Relaxed structures: Ge/Cd0.4375Mg0.5625S0.8125Se0.1875 on Ge(110)

Each layer is strained to the substrate's lattice, and an alloy is one quasirandom cell.

Bulk Cd0.4375Mg0.5625S0.8125Se0.1875, strained in its (110) plane (7 Cd, 9 Mg, 13 S and 3 Se atoms), relaxed in r2SCAN+rVV10:
32
Lattice="7.9903 0 0 0 11.3 0 0 0 8.3951" pbc="T T T"
Se 6.097 4.138 1.029
S 1.934 4.294 1.023
Cd 4.018 5.714 1.007
Mg 0.03 5.779 1.041
S 6.029 9.719 1.028
Cd 4.023 11.248 0.999
Cd 7.964 0.057 1.063
S 1.966 9.795 1.09
Se 4.026 1.425 3.153
S 7.93 1.377 3.229
Mg 6.054 2.904 3.241
Cd 1.915 2.956 3.161
S 0.008 7.023 3.158
Se 4.013 7.091 3.234
Mg 1.931 8.511 3.164
Mg 6.09 8.526 3.16
Mg 7.938 5.725 5.249
S 1.915 9.851 5.198
Mg 0 0.021 5.251
S 6.001 4.231 5.28
S 1.948 4.344 5.276
Mg 3.998 5.624 5.308
S 6.102 9.794 5.254
Cd 4.02 11.22 5.286
S 7.937 1.347 7.281
S 4.022 1.403 7.33
Mg 5.997 2.798 7.265
Cd 1.96 2.868 7.335
S 7.922 6.99 7.33
S 4.057 7.066 7.265
Cd 1.967 8.477 7.321
Mg 6.021 8.487 7.314

A superlattice of the two layers (14 Cd, 64 Ge, 18 Mg, 26 S and 6 Se atoms), relaxed in r2SCAN:
128
Lattice="7.9903 0 0 0 11.3 0 0 0 32.7708" pbc="T T T"
Ge 5.986 4.312 0.879
Ge 5.979 9.969 0.869
Ge 7.948 0.103 1.049
Ge 1.993 4.422 0.986
Ge 1.999 10.071 0.966
Ge 4.027 0.12 1.072
Ge 4.029 5.759 1.061
Ge 7.946 5.753 1.06
Ge 7.974 1.685 2.941
Ge 4.001 7.339 2.948
Ge 7.972 7.34 2.944
Ge 4 1.689 2.963
Ge 1.991 3.084 3.011
Ge 5.988 3.107 2.994
Ge 1.992 8.736 2.998
Ge 5.986 8.763 2.989
Ge 7.988 0.251 4.941
Ge 3.988 5.903 4.944
Ge 7.987 5.906 4.946
Ge 3.987 0.251 4.954
Ge 1.991 4.488 5.005
Ge 5.989 4.496 4.995
Ge 1.992 10.134 4.998
Ge 5.988 10.145 4.998
Ge 7.989 1.667 6.946
Ge 3.991 7.32 6.946
Ge 3.99 1.67 6.952
Ge 1.993 3.083 7.002
Ge 5.99 3.08 6.987
Ge 7.988 7.318 6.953
Ge 1.993 8.732 6.999
Ge 5.99 8.731 6.993
Ge 3.994 0.254 8.946
Ge 7.988 0.255 8.946
Ge 3.995 5.907 8.943
Ge 1.995 4.498 8.999
Ge 5.991 4.493 8.986
Ge 7.987 5.909 8.956
Ge 1.995 10.143 9
Ge 5.991 10.141 8.997
Ge 3.996 1.665 10.936
Ge 7.989 1.671 10.938
Ge 3.998 7.315 10.938
Ge 1.999 3.078 10.997
Ge 5.99 3.081 10.99
Ge 7.987 7.318 10.955
Ge 1.999 8.724 11.003
Ge 5.991 8.732 11.008
Ge 0.006 0.264 12.925
Ge 3.993 0.269 12.931
Ge 3.996 5.92 12.936
Ge 1.993 4.52 12.988
Ge 5.998 4.517 12.986
Ge 0 5.932 12.963
Ge 1.998 10.16 13.001
Ge 5.997 10.163 13.015
Ge 6.003 2.929 14.86
Ge 1.988 2.967 14.895
Ge 1.963 8.595 14.9
Ge 6.029 8.581 14.91
Ge 0.01 1.554 14.981
Ge 3.986 1.573 14.979
Ge 3.991 7.254 14.963
Ge 0.007 7.155 15.067
Cd 4 11.19 16.892
S 1.961 4.058 16.981
Cd 3.968 5.681 16.955
S 1.971 9.614 17.032
S 6.017 9.602 17.04
Cd 7.981 11.289 16.999
Se 6.042 4.021 17.085
Mg 0.061 5.585 17.134
Cd 1.932 2.658 19.147
Mg 1.934 8.279 19.132
Mg 6.068 8.275 19.146
Se 4.039 1.149 19.21
S 0.009 6.804 19.233
S 7.935 1.118 19.299
Mg 6.06 2.612 19.257
Se 3.998 6.858 19.308
S 1.972 4.093 21.241
S 1.913 9.602 21.175
S 6.02 3.979 21.267
Mg 4.023 5.366 21.346
Mg 7.962 5.456 21.283
S 6.096 9.523 21.255
Cd 4.023 10.96 21.346
Mg 7.98 11.042 21.292
S 7.941 1.091 23.3
Cd 1.964 2.614 23.297
Mg 6.018 2.553 23.253
S 4.057 6.803 23.294
Cd 1.965 8.214 23.289
Mg 6.022 8.212 23.309
S 4.038 1.167 23.365
S 7.923 6.725 23.35
Se 6.096 3.887 25.412
S 1.931 4.042 25.384
Cd 4.014 5.461 25.438
S 6.02 9.468 25.396
Cd 4.02 11.007 25.427
Mg 0.03 5.516 25.452
S 1.968 9.542 25.451
Cd 7.96 11.098 25.477
Cd 1.923 2.687 27.499
S 0.002 6.778 27.549
Mg 1.926 8.254 27.506
Mg 6.078 8.267 27.502
S 7.937 1.115 27.648
Se 4.041 1.17 27.594
Mg 6.073 2.638 27.601
Se 4.007 6.844 27.665
S 1.908 9.597 29.516
S 6.024 4.004 29.608
S 1.968 4.09 29.593
Mg 7.979 5.46 29.623
S 6.095 9.545 29.576
Mg 4.008 5.357 29.724
Mg 0.002 11.048 29.663
Cd 4.004 10.954 29.732
Mg 6.012 2.66 31.635
Mg 6 8.284 31.644
S 7.957 1.17 31.695
S 4.023 6.83 31.72
S 7.954 6.817 31.712
S 4.021 1.227 31.761
Cd 1.965 2.801 31.795
Cd 1.982 8.428 31.787
